Relaxed surfaces of PbSnTi2O6 (P4mm)

Miller indices refer to the conventional cell with roughly a = 5.4 Å, c = 4.6 Å. A slab's termination, or an adsorbate's site, needn't be the most stable one. Unless it was free, the lattice is the bulk crystal's, which may come from another functional.

A (001) slab (36 O, 6 Pb, 6 Sn and 12 Ti atoms), relaxed in r2SCAN with the first 24 atoms held:
60
Lattice="7.636 0 0 0 7.636 0 0 0 28.4603" pbc="T T F"
Sn 3.818 0 11.683
Sn 0 3.818 11.683
Pb 0 0 11.937
Pb 3.818 3.818 11.937
O 1.909 1.909 12.683
O 5.727 1.909 12.683
O 1.909 5.727 12.683
O 5.727 5.727 12.683
Ti 1.909 1.909 14.403
Ti 5.727 1.909 14.403
Ti 1.909 5.727 14.403
Ti 5.727 5.727 14.403
O 1.926 0 14.94
O 5.71 0 14.94
O 0 1.926 14.94
O 3.818 1.892 14.94
O 1.892 3.818 14.94
O 5.744 3.818 14.94
O 0 5.71 14.94
O 3.818 5.744 14.94
Sn 3.818 0 16.27
Sn 0 3.818 16.27
Pb 0 0 16.524
Pb 3.818 3.818 16.524
Pb 0 0 7.234
O 1.562 1.562 8.201
O 6.074 1.562 8.201
O 1.562 6.074 8.201
O 6.074 6.074 8.201
Ti 1.869 1.869 9.822
Ti 5.767 1.869 9.822
Ti 1.869 5.767 9.822
Ti 5.767 5.767 9.822
O 3.818 1.856 10.374
O 1.856 3.818 10.374
O 5.78 3.818 10.374
O 3.818 5.78 10.374
O 1.919 0 10.527
O 5.717 0 10.527
O 0 1.919 10.527
O 0 5.717 10.527
O 1.92 1.92 17.495
O 5.716 1.92 17.495
O 1.92 5.716 17.495
O 5.716 5.716 17.495
Ti 1.87 1.87 19.182
Ti 5.766 1.87 19.182
Ti 1.87 5.766 19.182
Ti 5.766 5.766 19.182
O 2.044 0 19.715
O 5.592 0 19.715
O 0 2.044 19.715
O 0 5.592 19.715
O 3.818 1.941 19.906
O 1.941 3.818 19.906
O 5.695 3.818 19.906
O 3.818 5.695 19.906
Sn 3.818 0 20.963
Sn 0 3.818 20.963
Pb 3.818 3.818 21.243

A (210) slab (60 O, 10 Pb, 10 Sn and 20 Ti atoms), relaxed in r2SCAN:
100
Lattice="9.1735 0 0 0 12.0735 0 0 0 26.7735" pbc="T T F"
O 5.489 4.717 6.97
O 7.364 7.102 7.649
O 3.029 7.224 7.706
Sn 4.522 11.059 7.672
O 7.448 0.831 8.005
Ti 6.599 5.455 7.99
O 3.165 0.663 8.071
Pb 9.063 2.304 8.514
Pb 4.554 2.573 8.564
Ti 7.118 8.597 8.747
O 5.427 8.944 8.701
Ti 2.407 8.484 8.797
Sn 4.1 6.089 9.039
O 0.667 8.294 9.012
O 2.942 10.303 9.007
O 7.385 4.196 9.086
O 7.781 10.317 9.125
O 3.038 4.336 9.201
Ti 7.186 0.011 9.532
O 5.382 11.827 9.496
Ti 2.48 0.126 9.698
O 0.733 0.314 9.687
Sn 0.068 6.363 9.949
O 3.146 7.615 10.299
O 3.117 1.87 10.392
O 7.691 1.86 10.386
O 7.552 7.782 10.394
O 0.773 3.575 10.934
Ti 2.502 3.682 10.949
Ti 7.066 3.674 10.946
O 5.347 3.606 10.958
Pb 0.047 9.84 11.046
Pb 4.72 9.753 11.096
O 3.035 11.533 11.539
O 7.578 5.432 11.61
O 7.618 11.56 11.624
O 2.96 5.386 11.703
O 0.809 7.179 11.872
Sn 8.961 1.277 12.061
Sn 4.323 1.222 12.18
Ti 2.563 7.199 12.185
O 5.301 7.197 12.207
Ti 7.016 7.213 12.224
O 2.943 9.053 12.648
O 3.043 2.948 12.778
O 7.578 2.955 12.768
O 7.612 9.07 12.773
Pb 4.599 4.846 13.343
O 5.369 10.862 13.331
Pb 0.013 4.813 13.43
Ti 2.513 10.826 13.389
O 0.782 10.87 13.442
Ti 7.099 10.906 13.385
O 3.025 0.589 14
O 2.991 6.704 14.005
O 7.63 6.71 13.996
O 7.53 0.606 14.126
Ti 2.429 2.446 14.549
O 0.714 2.462 14.567
Ti 7.15 2.46 14.589
Sn 8.91 8.437 14.594
Sn 4.374 8.382 14.713
O 5.396 2.48 14.902
O 7.546 4.273 15.071
O 3.031 10.173 15.149
O 2.991 4.227 15.163
O 7.622 10.199 15.235
Pb 4.634 11.893 15.728
Pb 0.133 11.979 15.678
Ti 2.479 5.985 15.827
Ti 7.089 5.977 15.824
O 0.76 6.052 15.815
O 5.36 6.084 15.84
O 2.966 1.877 16.38
O 3.104 7.799 16.388
O 7.704 7.789 16.382
O 7.733 2.044 16.474
Sn 4.654 3.296 16.825
O 5.32 9.345 17.086
Ti 7.067 9.532 17.076
Ti 2.599 9.648 17.241
O 0.795 9.906 17.278
O 7.625 5.323 17.573
O 3.194 11.415 17.648
Sn 8.687 3.57 17.734
O 2.799 5.463 17.687
O 5.253 1.365 17.762
O 7.528 11.429 17.766
Ti 2.531 1.062 18.027
Ti 6.994 1.175 17.976
O 0.84 0.715 18.073
Pb 9.141 7.086 18.209
Pb 4.476 7.355 18.26
O 7.752 8.995 18.702
Ti 2.012 4.204 18.784
O 2.861 8.828 18.768
O 7.616 2.435 19.067
O 2.777 2.556 19.125
Sn 9.109 10.674 19.101
O 0.902 4.942 19.804

A (001) slab (18 O, 3 Pb, 3 Sn and 6 Ti atoms), relaxed in r2SCAN with the first 12 atoms held:
30
Lattice="5.3994 0 0 0 5.3994 0 0 0 28.2069" pbc="T T F"
Sn 2.7 2.7 11.683
Pb 0 0 11.937
O 2.7 0 12.683
O 0 2.7 12.683
Ti 2.7 0 14.403
Ti 0 2.7 14.403
O 1.362 1.362 14.94
O 4.038 1.362 14.94
O 1.362 4.038 14.94
O 4.038 4.038 14.94
Sn 2.7 2.7 16.27
Pb 0 0 16.524
Pb 0.267 0.267 7.695
O 2.467 0.14 8.086
O 0.14 2.467 8.086
Ti 2.699 0.012 9.814
Ti 0.012 2.699 9.814
O 4.082 4.082 10.163
O 4.039 1.378 10.289
O 1.378 4.039 10.289
O 1.348 1.348 10.378
O 2.7 0 17.057
O 0 2.7 17.057
Ti 2.7 0 18.815
Ti 0 2.7 18.815
O 1.392 1.392 19.297
O 4.007 1.392 19.297
O 1.392 4.007 19.297
O 4.007 4.007 19.297
Sn 2.7 2.7 20.497

A (001) slab (18 O, 3 Pb, 3 Sn and 6 Ti atoms), relaxed in r2SCAN with the first 12 atoms held:
30
Lattice="5.3994 0 0 0 5.3994 0 0 0 28.2069" pbc="T T F"
Sn 2.7 2.7 11.683
Pb 0 0 11.937
O 2.7 0 12.683
O 0 2.7 12.683
Ti 2.7 0 14.403
Ti 0 2.7 14.403
O 1.362 1.362 14.94
O 4.038 1.362 14.94
O 1.362 4.038 14.94
O 4.038 4.038 14.94
Sn 2.7 2.7 16.27
Pb 0 0 16.524
Pb 0.31 0.31 7.569
O 2.478 0.14 8.086
O 0.14 2.478 8.086
Ti 2.697 0.009 9.814
Ti 0.009 2.697 9.814
O 4.062 4.062 10.19
O 4.039 1.37 10.301
O 1.37 4.039 10.301
O 1.354 1.354 10.382
O 2.7 0 17.071
O 0 2.7 17.071
Ti 2.7 0.001 18.829
Ti 0.001 2.7 18.829
O 1.393 1.393 19.311
O 4.008 1.392 19.311
O 1.392 4.008 19.311
O 4.008 4.008 19.311
Sn 2.7 2.7 20.512

A (110) slab (18 O, 3 Pb, 3 Sn and 6 Ti atoms), relaxed in r2SCAN with the first 10 atoms held:
30
Lattice="4.5868 0 0 0 7.636 0 0 0 24.2616" pbc="T T F"
O 3.017 0 11.201
O 0.76 1.909 11.185
Ti 2.48 1.909 11.185
O 3.017 3.818 11.168
O 0.76 5.727 11.185
Ti 2.48 5.727 11.185
Sn 4.347 0 13.094
O 3.017 1.892 13.094
Pb 0.014 3.818 13.094
O 3.017 5.744 13.094
O 2.819 0 7.083
O 3.009 3.818 7.281
Ti 2.477 1.853 7.467
O 0.752 2 7.491
O 0.752 5.636 7.491
Ti 2.477 5.783 7.467
Sn 4.579 3.818 8.826
O 2.948 1.809 9.227
O 2.948 5.827 9.227
Pb 0.07 0 9.338
O 3.039 0 14.984
Ti 2.462 1.91 15.043
O 3.047 3.818 15.016
Ti 2.462 5.726 15.043
O 0.721 1.901 15.104
O 0.721 5.735 15.104
Pb 4.443 0 16.828
O 3.017 1.935 16.837
O 3.017 5.701 16.837
Sn 4.153 3.818 16.896

A (100) slab (18 O, 3 Pb, 3 Sn and 6 Ti atoms), relaxed in r2SCAN with the first 12 atoms held:
30
Lattice="4.5868 0 0 0 5.3994 0 0 0 30.8983" pbc="T T F"
O 3.017 1.362 12.749
O 3.017 4.038 12.749
O 0.76 0 14.088
Ti 2.48 0 14.088
Sn 4.347 2.7 14.088
O 3.017 1.362 15.426
O 3.017 4.038 15.426
Pb 0.014 0 16.787
O 0.76 2.7 16.787
Ti 2.48 2.7 16.787
O 3.017 1.362 18.149
O 3.017 4.038 18.149
O 3.046 0.664 7.373
Sn 4.384 2.035 8.154
Ti 2.421 0.057 8.929
O 0.66 0.284 8.93
O 3.071 1.456 9.971
O 2.935 4.061 10.039
O 0.78 2.682 11.37
Ti 2.494 2.737 11.367
Pb 0.05 5.381 11.44
Sn 4.58 2.936 19.404
O 0.755 5.161 19.433
Ti 2.478 0.047 19.486
O 3.057 3.922 20.663
O 2.813 1.039 21.108
O 0.6 2.912 21.849
Ti 2.358 2.692 21.883
Pb 4.377 4.88 22.645
O 2.879 3.439 23.407

A (001) slab (54 O, 9 Pb, 9 Sn and 18 Ti atoms), relaxed in r2SCAN with the first 36 atoms held:
90
Lattice="7.636 0 0 3.818 11.4539 0 0 0 28.4603" pbc="T T F"
Sn 3.818 0 11.683
Sn 7.636 3.818 11.683
Sn 3.818 7.636 11.683
Pb 0 0 11.937
Pb 3.818 3.818 11.937
Pb 7.636 7.636 11.937
O 1.909 1.909 12.683
O 5.727 1.909 12.683
O 1.909 5.727 12.683
O 5.727 5.727 12.683
O 5.727 9.545 12.683
O 9.545 9.545 12.683
Ti 1.909 1.909 14.403
Ti 5.727 1.909 14.403
Ti 1.909 5.727 14.403
Ti 5.727 5.727 14.403
Ti 5.727 9.545 14.403
Ti 9.545 9.545 14.403
O 1.926 0 14.94
O 5.71 0 14.94
O 3.818 1.892 14.94
O 7.636 1.926 14.94
O 1.892 3.818 14.94
O 5.744 3.818 14.94
O 3.818 5.744 14.94
O 7.636 5.71 14.94
O 5.71 7.636 14.94
O 9.562 7.636 14.94
O 3.818 9.528 14.94
O 7.636 9.562 14.94
Sn 3.818 0 16.27
Sn 7.636 3.818 16.27
Sn 3.818 7.636 16.27
Pb 0 0 16.524
Pb 3.818 3.818 16.524
Pb 7.636 7.636 16.524
Pb 3.818 3.943 7.421
Pb 3.818 11.329 7.421
O 2.257 5.416 8.139
O 5.379 5.416 8.139
O 5.379 9.856 8.139
O 9.893 9.856 8.139
O 1.909 1.909 8.154
O 5.727 1.909 8.154
Ti 1.909 1.909 9.839
Ti 5.727 1.909 9.839
Ti 1.939 5.699 9.799
Ti 5.697 5.699 9.799
Ti 5.697 9.573 9.799
Ti 9.575 9.573 9.799
O 7.636 5.697 10.302
O 5.676 7.636 10.318
O 9.596 7.636 10.318
O 7.636 9.575 10.302
O 3.818 1.891 10.398
O 7.636 1.927 10.398
O 1.902 3.821 10.43
O 5.734 3.821 10.43
O 5.734 11.451 10.43
O 9.538 11.451 10.43
O 3.818 5.725 10.465
O 3.818 9.547 10.465
O 1.909 1.909 17.324
O 5.727 1.909 17.324
O 5.745 5.752 17.413
O 9.527 5.752 17.413
O 5.745 9.52 17.413
O 9.527 9.52 17.413
Ti 1.909 1.909 19.031
Ti 5.727 1.909 19.031
Ti 1.942 5.672 19.111
Ti 5.694 5.672 19.111
Ti 5.694 9.6 19.111
Ti 9.578 9.6 19.111
O 3.818 1.881 19.578
O 7.636 1.937 19.578
O 1.803 3.831 19.588
O 5.833 3.831 19.588
O 3.818 5.886 19.617
O 3.818 9.386 19.617
O 5.833 11.441 19.588
O 9.439 11.441 19.588
O 7.636 5.754 19.813
O 5.763 7.636 19.835
O 9.508 7.636 19.835
O 7.636 9.518 19.813
Sn 3.818 0.11 20.817
Sn 7.636 3.708 20.817
Sn 3.818 7.636 20.888
Pb 7.636 7.636 21.166

A (110) slab (36 O, 6 Pb, 6 Sn and 12 Ti atoms), relaxed in r2SCAN:
60
Lattice="7.636 0 0 0 9.1735 0 0 0 26.1872" pbc="T T F"
O 0 6.132 7.073
O 3.818 6.21 7.252
Ti 1.831 6.696 7.443
Ti 5.805 6.696 7.443
O 1.71 8.356 7.556
O 5.926 8.356 7.556
Sn 3.818 4.834 9.129
Pb 0 0.118 9.213
Sn 3.818 0.528 9.24
O 1.867 6.032 9.201
O 5.769 6.032 9.201
O 1.886 1.676 9.416
O 5.75 1.676 9.416
Pb 0 4.413 9.411
O 3.818 6.046 10.966
O 1.838 3.926 11.121
O 5.798 3.926 11.121
O 0 6.101 11.147
O 2.009 8.328 11.109
O 5.627 8.328 11.109
O 3.818 1.586 11.22
Ti 1.894 2.172 11.178
Ti 5.742 2.172 11.178
Ti 1.933 6.613 11.164
Ti 5.703 6.613 11.164
O 0 1.65 11.369
O 1.952 6.141 13.031
O 5.684 6.141 13.031
Pb 3.818 9.145 13.033
Sn 0 0.258 13.102
Sn 0 4.844 13.085
O 1.952 1.555 13.156
O 5.684 1.555 13.156
Pb 3.818 4.558 13.155
O 0 6.237 14.818
O 0 1.514 15.04
Ti 1.933 2.026 15.023
Ti 5.703 2.026 15.023
O 3.818 6.172 14.967
Ti 1.894 6.758 15.009
Ti 5.742 6.758 15.009
O 2.009 3.742 15.078
O 5.627 3.742 15.078
O 1.838 8.513 15.066
O 5.798 8.513 15.066
O 3.818 1.46 15.221
O 1.886 6.263 16.771
O 5.75 6.263 16.771
Pb 0 8.999 16.777
Sn 3.818 5.115 16.947
O 1.867 1.446 16.986
O 5.769 1.446 16.986
Pb 0 4.705 16.974
Sn 3.818 0.247 17.059
O 1.71 3.769 18.631
O 5.926 3.769 18.631
Ti 1.831 2.11 18.744
Ti 5.805 2.11 18.744
O 3.818 1.623 18.935
O 0 1.545 19.114
